Relaxed point defects in LaAl3O6 (C2/c)

Each is one defect in a periodic cell, named by the atoms that it adds and removes. Nearby atoms may have rearranged, and its site needn't be the most stable one. Unless it was free, the lattice is the bulk crystal's, which may come from another functional.

Mo in place of one Al atom (Al23La8MoO48, charge +2, atomic moments summing to 0.9 μB), loosely relaxed in r2SCAN:
80
Lattice="-10.7848 0 0.0197 -3.0137 8.8877 5.4524 3.0137 8.8877 -5.4524" pbc="T T T"
O -4.38 8.256 -5.047
O -7.14 8.168 -4.469
Al -0.716 8.348 -4.53
La 1.964 10.363 -4.221
Al -8.5 7.143 -4.074
O 0.874 8.149 -3.776
Al -5.554 8.335 -3.674
O -1.741 8.222 -3.032
O -7.25 12.739 -2.957
O -4.978 6.883 -2.875
O 0.453 11.469 -2.813
O -8.293 6.371 -2.561
O -2.782 10.789 -2.635
O -0.586 5.116 -2.384
O -5.856 9.473 -2.344
Al -7.54 5.018 -1.813
Al -2.149 9.42 -1.774
O -8.62 9.619 -1.787
O -3.288 5.128 -1.692
O -3.286 14.011 -1.712
Al -7.659 13.948 -1.624
La 0.633 7.352 -1.451
La -4.719 2.83 -1.437
Al -4.661 6.165 -1.35
Al -4.694 15.01 -1.389
Al -9.97 10.637 -1.334
La -4.48 11.616 -1.209
Al -7.04 9.419 -0.98
O -0.581 9.624 -0.998
Al -1.697 13.835 -0.957
Al -1.697 4.98 -0.945
O -6.079 5.235 -0.883
O -6.069 14.037 -0.922
O -8.781 4.981 -0.409
O -3.245 0.687 -0.285
O -3.256 9.583 -0.337
O -8.837 14.023 -0.317
O -6.421 10.845 -0.164
O -6.503 1.959 -0.131
O -1.039 6.364 -0.105
O -1.053 15.205 -0.106
O -4.397 15.918 0.037
O -4.278 7.035 0.076
O -9.863 2.472 0.161
O -9.703 11.424 0.16
O -2.08 12.659 0.33
O -1.989 3.82 0.382
O -7.399 8.301 0.371
O -4.726 3.726 0.941
Al -3.665 8.407 0.938
Mo -9.174 3.932 1.027
O -10.129 8.182 0.973
O -4.734 12.582 1.035
Al -9.105 12.843 0.971
Al -6.071 2.706 1.346
Al -6.17 11.629 1.34
Al -11.515 7.203 1.384
La -11.51 10.526 1.379
La -6.1 14.976 1.422
La -5.96 6.182 1.466
O -2.11 8.22 1.737
O -7.517 12.672 1.708
O -7.495 3.745 1.773
Al -3.173 3.952 1.755
Al -8.549 8.331 1.757
Al -3.163 12.828 1.793
O -4.818 8.257 2.354
O -10.163 12.712 2.421
O -7.988 6.842 2.519
O -2.466 11.491 2.659
O -5.947 10.767 2.81
O -11.256 6.366 2.86
O -3.645 5.131 3.017
O -8.91 9.439 3.125
Al -5.257 9.417 3.642
O -11.632 9.587 3.756
Al -2.258 10.533 4.046
La -2.322 7.244 4.059
O -3.66 9.577 4.381
Al -10.054 9.373 4.525

Mo in place of one Al atom (Al23La8MoO48, charge +3), relaxed in HSE06:
80
Lattice="-10.7848 0 0.0197 -3.0137 8.8877 5.4524 3.0137 8.8877 -5.4524" pbc="T T T"
O -4.388 8.241 -5.029
O -7.17 8.141 -4.47
Al -0.728 8.306 -4.543
La 1.882 10.297 -4.236
Al -8.519 7.106 -4.059
O 0.859 8.126 -3.777
Al -5.578 8.312 -3.669
O -1.733 8.202 -3.028
O -5.016 6.848 -2.878
O 0.477 11.478 -2.813
O -2.759 10.78 -2.615
O -8.356 6.36 -2.52
O -0.599 5.136 -2.352
O -5.868 9.455 -2.349
Al -7.501 5.05 -1.845
Al -2.136 9.402 -1.774
O -8.62 9.625 -1.792
O -3.306 5.131 -1.683
O -3.303 13.97 -1.748
Al -7.655 14.058 -1.61
La -4.732 2.83 -1.461
La 0.56 7.38 -1.449
Al -4.701 14.981 -1.4
Al -4.674 6.171 -1.34
Al -9.963 10.645 -1.33
La -4.395 11.592 -1.119
Al -7.037 9.422 -0.977
O -0.573 9.628 -1
Al -1.718 13.814 -0.96
Al -1.718 4.997 -0.922
O -6.068 13.991 -0.938
O -6.108 5.262 -0.838
O -3.231 0.654 -0.278
O -8.809 4.952 -0.327
O -3.239 9.576 -0.336
O -8.837 14.037 -0.326
O -6.393 10.851 -0.179
O -6.489 1.936 -0.134
O -1.052 6.371 -0.066
O -1.069 15.168 -0.091
O -4.421 15.88 0.035
O -4.28 7.049 0.077
O -9.731 2.38 0.24
O -9.719 11.439 0.163
O -2.129 12.642 0.33
O -1.99 3.805 0.378
O -7.38 8.317 0.392
O -4.728 3.713 0.933
Al -3.652 8.41 0.937
Mo -9.123 3.848 0.991
O -10.124 8.198 0.965
Al -9.095 12.852 0.955
O -4.736 12.574 1.082
Al -6.01 2.637 1.345
Al -6.181 11.621 1.337
Al -11.518 7.244 1.402
La -11.499 10.537 1.376
La -6.123 14.958 1.433
La -5.932 6.233 1.489
O -7.518 12.674 1.702
O -7.574 3.566 1.766
Al -3.174 3.95 1.753
Al -8.548 8.322 1.761
O -2.111 8.262 1.751
Al -3.168 12.846 1.834
O -10.262 4.147 2.271
O -4.796 8.256 2.367
O -10.137 12.735 2.418
O -7.99 6.812 2.503
O -2.393 11.563 2.723
O -5.983 10.752 2.807
O -11.265 6.481 2.92
O -3.662 5.129 3.014
O -8.899 9.414 3.14
Al -5.264 9.423 3.636
O -11.617 9.582 3.757
Al -2.237 10.512 4.036
La -2.375 7.245 4.055
O -3.666 9.621 4.377
Al -10.046 9.339 4.532

Mo in place of one Al atom (Al23La8MoO48, charge +2, atomic moments summing to 0.9 μB), relaxed in HSE06:
80
Lattice="-10.7848 0 0.0197 -3.0137 8.8877 5.4524 3.0137 8.8877 -5.4524" pbc="T T T"
O -4.393 8.265 -5.047
O -7.143 8.162 -4.465
Al -0.712 8.34 -4.532
La 1.95 10.353 -4.228
Al -8.502 7.136 -4.069
O 0.875 8.145 -3.772
Al -5.559 8.338 -3.668
O -1.737 8.222 -3.036
O -7.231 12.772 -2.983
O -4.964 6.894 -2.874
O 0.462 11.467 -2.821
O -8.307 6.372 -2.55
O -2.79 10.783 -2.632
O -0.585 5.104 -2.378
O -5.865 9.47 -2.338
Al -7.534 5.024 -1.815
Al -2.145 9.418 -1.779
O -8.623 9.625 -1.79
O -3.285 5.136 -1.7
O -3.283 14.016 -1.718
Al -7.651 13.96 -1.631
La -4.712 2.836 -1.434
Al -4.657 6.171 -1.35
La 0.622 7.359 -1.445
Al -4.689 15.011 -1.388
Al -9.973 10.641 -1.336
La -4.47 11.609 -1.202
Al -7.046 9.425 -0.976
O -0.58 9.625 -1
Al -1.698 13.839 -0.954
Al -1.698 4.984 -0.944
O -6.077 5.246 -0.881
O -6.067 14.045 -0.921
O -8.772 4.965 -0.395
O -3.238 0.672 -0.29
O -3.253 9.576 -0.343
O -8.822 14.02 -0.318
O -6.408 10.843 -0.163
O -6.483 1.955 -0.135
O -1.032 6.367 -0.108
O -1.04 15.205 -0.108
O -4.404 15.909 0.048
O -4.284 7.035 0.081
O -9.867 2.468 0.165
O -9.716 11.429 0.159
O -2.086 12.668 0.334
O -2.001 3.823 0.378
O -7.409 8.311 0.373
O -4.729 3.721 0.94
Al -3.663 8.406 0.935
Mo -9.168 3.917 1.016
O -10.132 8.18 0.975
O -4.735 12.578 1.031
Al -9.101 12.84 0.968
Al -6.07 2.699 1.348
Al -6.169 11.627 1.342
Al -11.521 7.203 1.383
La -11.506 10.524 1.376
La -6.108 14.974 1.418
La -5.958 6.188 1.47
O -2.114 8.219 1.743
O -7.519 12.665 1.713
O -7.511 3.716 1.77
Al -3.177 3.95 1.757
Al -8.554 8.332 1.761
Al -3.168 12.822 1.798
O -4.823 8.263 2.344
O -10.16 12.723 2.417
O -7.972 6.852 2.523
O -2.466 11.476 2.647
O -5.95 10.773 2.818
O -11.269 6.373 2.865
O -3.648 5.126 3.02
O -8.916 9.44 3.125
Al -5.254 9.418 3.636
O -11.633 9.595 3.752
Al -2.262 10.533 4.044
La -2.312 7.243 4.066
O -3.661 9.573 4.382
Al -10.057 9.377 4.526

Mo in place of one Al atom (Al23La8MoO48, charge +1), relaxed in HSE06:
80
Lattice="-10.7848 0 0.0197 -3.0137 8.8877 5.4524 3.0137 8.8877 -5.4524" pbc="T T T"
Al -0.727 8.288 -4.483
O -7.165 8.255 -4.39
La 1.956 10.372 -4.263
Al -8.489 7.165 -4.022
O 0.846 8.091 -3.691
Al -5.558 8.404 -3.645
O -1.843 8.236 -3.083
O -7.281 12.54 -2.966
O -4.943 6.956 -2.894
O 0.393 11.4 -2.889
O -2.797 10.799 -2.567
O -8.186 6.403 -2.52
O -0.442 5.018 -2.332
O -5.823 9.504 -2.284
O -0.439 13.987 -2.318
Al -7.484 4.971 -1.842
O -3.182 5.211 -1.821
Al -2.154 9.388 -1.774
O -8.604 9.657 -1.828
O -3.159 14.134 -1.803
Al -7.581 13.818 -1.703
Al -4.576 6.183 -1.406
Al -10.002 10.612 -1.391
Al -4.606 15.023 -1.408
La -4.529 2.882 -1.253
La -10.011 7.288 -1.309
La -4.506 11.619 -1.194
O -5.963 13.973 -1.059
Al -1.643 4.959 -0.983
O -5.944 5.153 -1.021
Al -7.062 9.447 -0.976
O -0.563 9.557 -1.016
Al -1.63 13.891 -0.96
O -8.576 4.933 -0.388
O -3.223 0.587 -0.281
O -3.221 9.52 -0.31
O -8.6 13.977 -0.241
O -6.354 1.951 -0.06
O -10.273 2.791 -0.103
O -0.999 6.324 -0.106
O -6.404 10.798 -0.077
O -0.935 15.222 -0.069
O -4.286 6.995 0.074
O -9.735 11.432 0.086
O -4.401 15.836 0.093
O -2.211 3.814 0.289
O -7.531 8.289 0.311
O -2.132 12.724 0.29
O -7.519 17.191 0.322
Mo -9.197 3.861 0.988
O -10.174 8.165 1.04
Al -3.655 8.354 0.963
O -4.801 12.641 1.045
Al -9.084 12.772 0.979
O -4.807 3.841 1.077
La -6.091 6.19 1.34
La -6.229 14.934 1.277
Al -6.115 2.755 1.434
Al -11.53 7.122 1.41
La -11.506 10.498 1.361
Al -6.161 11.599 1.42
Al -3.202 3.971 1.798
O -2.124 8.123 1.817
Al -8.59 8.389 1.789
O -7.558 12.558 1.827
Al -3.189 12.807 1.756
O -7.54 3.741 1.861
O -4.902 8.246 2.277
O -10.273 12.713 2.313
O -2.638 11.298 2.435
O -7.9 7.013 2.599
O -11.237 6.274 2.873
O -5.859 10.779 2.898
O -8.979 9.538 3.093
Al -5.247 9.333 3.634
O -11.653 9.782 3.785
Al -2.386 10.59 3.963
La -12.936 7.249 4.197
O -3.645 9.457 4.365
Al -10.074 9.496 4.522

Mo in place of one Al atom (Al23La8MoO48, atomic moments summing to 0.9 μB), relaxed in HSE06:
80
Lattice="-10.7848 0 0.0197 -3.0137 8.8877 5.4524 3.0137 8.8877 -5.4524" pbc="T T T"
Al -0.698 8.328 -4.515
O -7.075 8.153 -4.321
La 1.934 10.492 -4.214
Al -8.459 7.165 -3.978
O 0.892 8.158 -3.771
Al -5.47 8.38 -3.613
O -1.672 8.215 -2.983
O -7.412 12.584 -3.006
O -4.696 7.003 -2.837
O 0.326 11.401 -2.777
O -2.867 10.725 -2.649
O -0.568 5.125 -2.519
O -8.323 6.368 -2.446
O -5.824 9.452 -2.241
Al -7.452 4.955 -1.892
O -8.628 9.623 -1.821
O -3.173 14.204 -1.784
O -3.109 5.104 -1.685
Al -2.169 9.426 -1.746
Al -7.592 13.841 -1.699
La 0.449 7.276 -1.517
Al -4.647 15.043 -1.391
Al -4.47 6.18 -1.339
Al -10.002 10.578 -1.316
La -4.588 11.59 -1.277
La -4.418 2.97 -1.16
O -5.934 5.251 -1.045
Al -7.086 9.416 -0.964
O -5.977 13.968 -1.021
Al -1.632 13.974 -0.956
Al -1.477 4.655 -0.881
O -0.612 9.594 -0.933
O -8.471 4.302 -0.611
O -0.126 3.333 -0.43
O -3.249 0.626 -0.309
O -3.278 9.506 -0.33
O -8.664 13.944 -0.295
O -6.266 1.952 -0.116
O -6.481 10.826 -0.114
O -0.919 15.299 -0.072
O -0.986 6.11 -0.032
O -4.398 15.865 0.108
O -4.215 6.965 0.161
O -9.62 11.324 0.168
O -2.092 12.783 0.255
O -7.514 17.243 0.317
O -2.452 3.668 0.359
O -7.426 8.304 0.381
Mo -9.343 3.771 0.895
O -10.129 8.016 0.859
Al -9.019 12.758 0.947
Al -3.593 8.364 0.991
O -4.776 12.558 0.994
O -4.938 3.893 1.162
Al -6.238 2.763 1.401
La -6.075 6.219 1.388
Al -11.487 7.055 1.393
Al -6.167 11.564 1.396
La -6.005 14.807 1.442
La -11.384 10.469 1.518
Al -8.634 8.348 1.725
Al -3.159 12.817 1.673
O -2.018 8.161 1.78
O -7.492 12.613 1.826
O -7.647 3.68 1.904
Al -3.331 3.94 1.888
O -10.218 12.764 2.234
O -4.779 8.269 2.357
O -2.586 11.353 2.407
O -7.909 7.065 2.637
O -11.179 6.368 2.934
O -9.266 9.497 2.944
O -5.855 10.774 2.886
O -3.487 5.156 3.131
Al -5.186 9.38 3.669
O -11.745 9.956 3.931
Al -2.451 10.876 4.05
La -12.895 7.37 4.236
Al -10.134 9.553 4.526
O -3.613 9.6 4.455

Mo in place of one Al atom (Al23La8MoO48, charge -1, atomic moments summing to 1.8 μB), loosely relaxed in HSE06:
80
Lattice="-10.7848 0 0.0197 -3.0137 8.8877 5.4524 3.0137 8.8877 -5.4524" pbc="T T T"
Al -0.689 8.331 -4.516
O -7.059 8.204 -4.378
La 2.019 10.61 -4.172
Al -8.467 7.246 -4.054
O 0.872 8.163 -3.722
Al -5.471 8.381 -3.629
O -1.743 8.216 -3.044
O -7.541 12.45 -2.942
O -4.716 6.996 -2.842
O 0.29 11.385 -2.749
O -0.587 5.187 -2.559
O -8.207 6.394 -2.589
O -2.882 10.704 -2.629
O -5.825 9.437 -2.238
Al -7.462 4.972 -1.899
Al -2.169 9.383 -1.751
O -8.62 9.592 -1.788
O -3.209 14.137 -1.778
O -3.116 5.112 -1.695
Al -7.645 13.772 -1.717
La 0.62 7.164 -1.473
Al -4.67 15.007 -1.394
Al -4.485 6.171 -1.347
Al -10.013 10.53 -1.312
La -4.615 11.583 -1.295
La -4.409 2.951 -1.16
O -5.918 5.202 -1.053
Al -7.077 9.393 -0.951
O -6.015 13.947 -1.028
Al -1.647 14.006 -0.956
Al -1.499 4.683 -0.879
O -0.613 9.533 -0.939
O -8.594 4.753 -0.591
O -0.199 3.432 -0.467
O -3.25 0.618 -0.324
O -3.279 9.488 -0.324
O -8.709 13.902 -0.297
O -0.98 15.41 -0.155
O -6.269 1.935 -0.124
O -1.009 6.16 -0.073
O -6.45 10.774 -0.071
O -4.38 15.862 0.079
O -4.268 6.961 0.161
O -9.636 11.288 0.177
O -2.031 12.835 0.297
O -7.478 17.222 0.32
O -2.492 3.709 0.381
O -7.429 8.255 0.371
Mo -9.355 3.784 0.875
O -10.12 7.999 0.891
Al -3.616 8.347 0.994
O -4.731 12.546 0.985
Al -9.025 12.723 0.963
O -4.962 3.859 1.176
Al -6.25 2.717 1.404
La -6.121 6.14 1.357
Al -11.496 7.044 1.38
Al -6.131 11.572 1.411
La -11.415 10.465 1.513
La -5.976 14.847 1.457
Al -8.617 8.321 1.733
Al -3.124 12.841 1.696
O -2.027 8.15 1.761
O -7.478 12.602 1.816
O -7.649 3.654 1.881
Al -3.358 3.921 1.911
O -10.198 12.702 2.287
O -4.758 8.294 2.387
O -2.494 11.434 2.497
O -7.92 7.004 2.617
O -11.212 6.318 2.909
O -5.805 10.81 2.91
O -9.187 9.468 2.967
O -3.525 5.159 3.122
Al -5.13 9.418 3.703
O -11.711 9.876 3.879
La -12.898 7.421 4.191
Al -2.341 10.951 4.169
Al -10.103 9.52 4.515
O -3.564 9.67 4.481

Mo in place of one Al atom (Al23La8MoO48, charge -2, atomic moments summing to 2.8 μB), loosely relaxed in HSE06:
80
Lattice="-10.7848 0 0.0197 -3.0137 8.8877 5.4524 3.0137 8.8877 -5.4524" pbc="T T T"
Al -0.68 8.376 -4.475
O -7.067 8.241 -4.405
Al -8.476 7.275 -4.098
La 2.152 10.659 -4.14
O 0.865 8.14 -3.674
Al -5.485 8.368 -3.635
O -1.818 8.313 -3.083
O -4.713 6.997 -2.834
O 0.375 11.389 -2.773
O -8.104 6.38 -2.693
O -7.309 12.305 -2.685
O -0.615 5.19 -2.624
O -3.037 10.75 -2.589
O -0.464 14.019 -2.295
O -5.898 9.406 -2.238
Al -7.453 4.957 -1.92
O -8.658 9.519 -1.756
O -3.192 14.18 -1.772
O -3.112 5.118 -1.687
Al -2.245 9.43 -1.743
Al -7.623 13.745 -1.669
La -4.933 11.648 -1.488
La -9.978 7.079 -1.387
Al -4.637 15.053 -1.36
Al -4.494 6.154 -1.34
Al -10.025 10.515 -1.321
La -4.388 2.935 -1.132
O -5.897 5.132 -1.086
O -6.009 14.033 -0.968
Al -1.635 14.027 -0.959
Al -1.479 4.686 -0.915
Al -7.118 9.335 -0.922
O -0.68 9.617 -0.939
O -8.619 5.007 -0.62
O -0.203 3.434 -0.549
O -3.226 0.649 -0.298
O -3.321 9.413 -0.315
O -8.694 13.908 -0.254
O -0.992 15.479 -0.213
O -6.278 1.946 -0.111
O -0.956 6.17 -0.126
O -6.485 10.674 0.002
O -4.347 15.899 0.111
O -4.351 6.902 0.196
O -9.623 11.278 0.167
O -7.517 8.151 0.344
O -1.953 12.892 0.34
O -7.502 17.222 0.306
O -2.436 3.761 0.402
Mo -9.387 3.816 0.815
O -10.172 8.039 0.948
O -4.718 12.51 0.891
Al -3.678 8.302 1.003
Al -9.006 12.694 0.981
O -4.91 3.819 1.185
La -6.258 6.032 1.308
Al -0.743 7.017 1.344
Al -6.262 2.755 1.407
Al -6.087 11.547 1.422
La -11.455 10.471 1.458
La -5.918 14.862 1.488
Al -3.134 12.822 1.654
O -7.575 3.842 1.79
O -2.086 8.068 1.772
Al -8.644 8.316 1.764
O -7.45 12.57 1.824
Al -3.312 3.926 1.917
O -10.188 12.643 2.304
O -4.8 8.318 2.398
O -2.508 11.415 2.476
O -7.956 6.992 2.632
O -11.241 6.211 2.858
O -9.118 9.484 3.007
O -5.735 10.866 2.957
Al -5.106 9.433 3.728
O -11.698 9.837 3.807
La -12.873 7.416 4.179
Al -2.314 10.939 4.161
Al -10.107 9.537 4.513
O -3.535 9.655 4.496

Mo in place of one Al atom (Al23La8MoO48, charge -3), loosely relaxed in HSE06:
80
Lattice="-10.7848 0 0.0197 -3.0137 8.8877 5.4524 3.0137 8.8877 -5.4524" pbc="T T T"
Al -0.651 8.365 -4.525
O -7.083 8.136 -4.309
O -5.6 10.58 -4.219
Al -8.442 7.063 -4.024
La -8.103 10.467 -3.909
O 0.915 8.037 -3.784
Al -5.499 8.768 -3.731
O 0.546 11.256 -3.077
O -1.664 8.377 -3.038
O -4.703 7.397 -2.845
O -3.099 10.725 -2.626
O -0.67 5.061 -2.491
O -8.389 6.162 -2.533
O -7.432 12.221 -2.434
O -0.444 13.75 -2.339
O -6.189 9.385 -2.13
O -3.354 5.32 -1.878
Al -7.622 4.723 -1.784
Al -2.273 9.463 -1.749
La -5.186 11.558 -1.693
Al -7.66 13.784 -1.698
O -3.099 14.236 -1.737
O -8.808 9.445 -1.588
La 0.546 7.296 -1.495
Al 0.722 10.654 -1.475
Al -4.671 6.403 -1.423
La -4.467 3.018 -1.276
Al -4.586 15.022 -1.326
Al -1.784 5.08 -1.083
O -6.025 5.308 -1.142
O -6.021 14.05 -1.081
O -0.719 9.808 -0.98
Al -1.548 13.91 -0.965
Al -7.252 9.283 -0.761
O -1.376 6.596 -0.317
O -3.31 9.43 -0.315
O -6.22 1.893 -0.198
O -8.565 14.121 -0.157
O -0.793 15.292 -0.182
O -9.735 11.548 -0.032
O -6.521 10.593 0.109
O -7.531 17.111 0.113
O -2.289 3.959 0.182
O -9.928 5.232 0.205
O -4.412 6.994 0.18
O -4.434 15.859 0.173
Mo -9.007 3.796 0.363
O -7.569 8.033 0.406
O -1.938 12.863 0.407
O -4.738 12.559 0.779
O -10.257 8.069 0.937
Al -9.012 12.784 0.934
O -4.797 3.676 1.043
Al -3.692 8.363 1.022
La -6.353 15.003 1.221
Al -6.235 2.683 1.338
Al -0.845 7.041 1.277
La -6.198 6.051 1.352
La -11.502 10.596 1.37
Al -6.044 11.597 1.398
O -7.423 3.942 1.649
Al -3.223 12.808 1.647
Al -3.175 3.832 1.729
O -7.451 12.597 1.73
O -2.139 8.1 1.836
Al -8.713 8.226 1.776
O -10.125 12.624 2.29
O -4.798 8.422 2.424
O -2.652 11.346 2.42
O -7.95 6.969 2.677
O -11.347 6.159 2.762
O -9.099 9.496 2.924
O -5.691 11.005 2.979
O -11.678 9.809 3.71
Al -5.082 9.547 3.756
Al -13.003 10.982 4.107
La -12.787 7.499 4.227
Al -10.087 9.523 4.413
O -3.512 9.782 4.566
O -6.307 9.474 5.055

Sb in place of one Al atom (Al23La8O48Sb, charge +2), loosely relaxed in r2SCAN:
80
Lattice="-10.7848 0 0.0197 -3.0137 8.8877 5.4524 3.0137 8.8877 -5.4524" pbc="T T T"
O -4.408 8.295 -5.044
O -7.154 8.198 -4.462
Al -0.724 8.332 -4.544
La 1.948 10.357 -4.216
Al -8.494 7.146 -4.064
O 0.858 8.121 -3.778
Al -5.569 8.371 -3.662
O -1.761 8.195 -3.05
O -7.469 12.772 -3.006
O -4.993 6.91 -2.883
O 0.414 11.436 -2.824
O -2.839 10.754 -2.654
O -8.257 6.423 -2.531
O -0.568 5.117 -2.363
O -5.868 9.492 -2.319
Al -7.529 5.033 -1.818
Al -2.166 9.405 -1.798
O -8.631 9.608 -1.774
O -3.251 5.188 -1.718
O -3.271 14.048 -1.741
Al -7.671 13.956 -1.612
Al -4.652 6.179 -1.373
La 0.624 7.323 -1.442
Al -4.712 14.996 -1.427
La -4.617 2.832 -1.348
Al -9.99 10.62 -1.337
La -4.479 11.609 -1.169
Al -7.051 9.424 -0.96
O -0.599 9.6 -1.018
Al -1.696 13.845 -0.963
O -6.055 13.975 -0.963
Al -1.691 4.94 -0.938
O -6.045 5.208 -0.915
O -8.781 5.147 -0.418
O -3.229 0.674 -0.294
O -3.248 9.576 -0.333
O -8.809 14.028 -0.276
O -6.497 1.985 -0.164
O -6.443 10.86 -0.148
O -1.033 15.193 -0.09
O -0.868 6.141 0.046
O -4.443 15.935 -0.009
O -4.273 7.028 0.069
O -9.734 11.434 0.146
O -9.867 2.516 0.172
O -2.146 3.732 0.308
O -2.135 12.667 0.311
O -7.376 8.302 0.397
Al -3.658 8.395 0.936
O -4.818 3.755 1.012
Sb -9.263 4.065 1.025
O -10.128 8.201 0.955
Al -9.13 12.832 0.993
O -4.78 12.625 1.059
La -0.769 10.532 1.323
Al -6.168 2.708 1.351
La -5.965 6.177 1.443
Al -11.468 7.188 1.427
Al -6.199 11.636 1.362
La -6.15 14.987 1.386
O -2.095 8.174 1.707
O -7.606 3.681 1.832
Al -3.227 3.925 1.769
Al -8.553 8.315 1.756
O -7.56 12.645 1.773
Al -3.193 12.839 1.793
O -8.067 6.75 2.447
O -4.796 8.243 2.36
O -10.256 12.738 2.385
O -2.512 11.479 2.635
O -5.906 10.771 2.819
O -3.613 5.124 3.034
O -11.176 6.474 2.962
O -8.876 9.381 3.152
Al -5.225 9.412 3.639
O -11.63 9.629 3.734
La -2.318 7.274 4.068
Al -2.246 10.585 4.058
O -3.633 9.587 4.386
Al -10.054 9.386 4.511

Sb in place of one Al atom (Al23La8O48Sb), loosely relaxed in r2SCAN:
80
Lattice="-10.7848 0 0.0197 -3.0137 8.8877 5.4524 3.0137 8.8877 -5.4524" pbc="T T T"
O -4.352 8.263 -5.05
O -7.08 8.171 -4.582
Al -0.71 8.407 -4.515
Al 2.27 7.24 -4.233
La -8.408 10.49 -3.875
O 0.907 8.25 -3.798
Al -5.554 8.313 -3.702
O -1.745 8.328 -3.03
O -8.153 6.438 -2.758
O -4.878 6.984 -2.796
O 0.445 11.356 -2.825
O -3.005 10.812 -2.676
O -0.725 5.052 -2.477
O -7.319 12.3 -2.496
O -6.094 9.442 -2.407
Al -7.499 5.066 -1.917
Al -2.256 9.501 -1.767
O -3.338 5.084 -1.664
O -3.297 13.954 -1.661
O -8.733 9.475 -1.596
Al -7.706 13.806 -1.62
La -4.726 2.826 -1.455
La 0.687 7.233 -1.529
La -4.894 11.658 -1.493
Al -4.644 6.188 -1.29
Al 0.718 10.583 -1.312
Al -4.638 15.017 -1.282
Al -1.731 4.933 -0.959
O -6.083 5.286 -0.893
Al -7.11 9.294 -0.898
O -0.725 9.7 -0.895
Al -1.686 13.836 -0.935
O -6.105 14.137 -0.93
O -8.864 5.014 -0.837
O -3.42 9.552 -0.395
O -8.85 14.057 -0.275
O -1.124 15.35 -0.26
O -6.499 1.964 -0.177
O -1.091 6.377 -0.225
O -6.424 10.641 -0.042
O -9.744 2.645 0.236
O -4.256 6.987 0.18
O -9.689 11.408 0.159
O -4.299 15.815 0.205
O -1.965 3.843 0.426
O -7.379 8.135 0.414
O -1.898 12.768 0.458
O -4.732 3.678 0.928
O -10.089 8.019 0.931
Al -3.657 8.436 0.945
O -4.681 12.51 0.857
Al -9.046 12.815 0.948
Sb -9.365 4.429 0.977
Al -6.193 2.785 1.297
Al -0.738 7.103 1.295
Al -6.074 11.577 1.344
La -5.964 6.136 1.527
La -11.45 10.524 1.483
La -6.073 14.942 1.458
O -7.544 3.898 1.618
O -7.429 12.647 1.637
O -2.049 8.221 1.673
Al -3.165 12.779 1.731
Al -3.175 3.86 1.76
Al -8.565 8.283 1.774
O -4.697 8.327 2.443
O -10.029 12.682 2.43
O -2.512 11.441 2.65
O -7.844 6.996 2.702
O -11.36 6.195 2.787
O -5.841 10.856 2.877
O -3.656 5.036 3.027
O -9.092 9.478 3.015
Al -5.218 9.475 3.737
O -11.726 9.609 3.837
La -2.316 7.29 3.982
Al -13.071 10.68 4.194
Al -10.108 9.4 4.525
O -3.699 9.741 4.584
O -6.473 9.503 5.027

Sb in place of one Al atom (Al23La8O48Sb, charge -2), loosely relaxed in r2SCAN:
80
Lattice="-10.7848 0 0.0197 -3.0137 8.8877 5.4524 3.0137 8.8877 -5.4524" pbc="T T T"
O -4.5 8.333 -5.071
Al -0.678 8.354 -4.514
O -7.203 8.228 -4.382
La 2.132 10.495 -4.226
Al -8.553 7.197 -3.913
Al -5.605 8.42 -3.651
O 0.816 8.172 -3.61
O -1.965 8.287 -3.271
O 0.514 11.551 -2.968
O -5.018 6.962 -2.906
O -2.795 10.787 -2.53
O -0.44 5.023 -2.366
O -8.213 6.502 -2.385
O -5.843 9.525 -2.309
O -0.478 13.948 -2.145
O -3.371 5.075 -2.049
Al -7.632 4.984 -1.75
Al -2.198 9.289 -1.822
O -8.58 9.781 -1.786
O -3.187 14.169 -1.84
Al -7.518 13.836 -1.601
Al -4.679 6.09 -1.476
Al 0.74 10.69 -1.476
Al -4.613 15.083 -1.462
La -4.433 2.745 -1.208
Al -1.811 5.037 -1.246
O -0.571 9.552 -1.219
La -4.468 11.748 -1.195
O -6.009 5.054 -1.05
La -10.1 7.296 -1.058
Al -7.041 9.499 -0.972
O -5.882 13.983 -0.984
Al -1.714 13.893 -0.896
O -1.644 6.727 -0.716
O -3.106 0.617 -0.315
O -3.163 9.426 -0.271
O -8.58 5.056 -0.221
O -6.401 10.91 -0.165
O -8.514 13.867 -0.112
O -6.302 1.918 -0.012
O -2.204 3.773 0.003
O -4.422 6.913 0.016
O -9.988 11.507 0.049
O -4.357 15.94 -0.003
O -9.798 2.584 0.128
O -1.063 15.194 0.073
O -2.357 12.674 0.224
O -7.368 8.372 0.38
Al -3.617 8.167 0.921
O -10.037 8.534 0.948
Al -9.122 3.927 1.045
O -4.732 3.868 1.125
Al -9.228 12.708 1.053
O -4.896 12.669 1.139
La -6.267 6.061 1.223
La -0.863 10.211 1.204
La -6.24 15.098 1.216
Sb -1.005 6.145 1.338
Al -6.243 11.58 1.406
Al -6.081 2.775 1.466
Al -3.053 4.197 1.768
O -2.063 7.939 1.76
Al -8.532 8.464 1.802
Al -3.245 12.754 1.783
O -7.56 3.651 1.852
O -7.779 12.207 1.909
O -10.464 12.818 2.32
O -10.308 3.922 2.411
O -4.731 8.13 2.366
O -8.012 6.939 2.499
O -2.586 11.329 2.522
O -5.795 10.673 2.796
O -11.04 6.536 3.288
O -8.763 9.449 3.268
Al -5.096 9.333 3.618
O -11.539 9.727 3.704
Al -12.964 10.65 4.066
La -13.054 7.221 4.154
O -3.518 9.549 4.379
Al -10.012 9.458 4.541
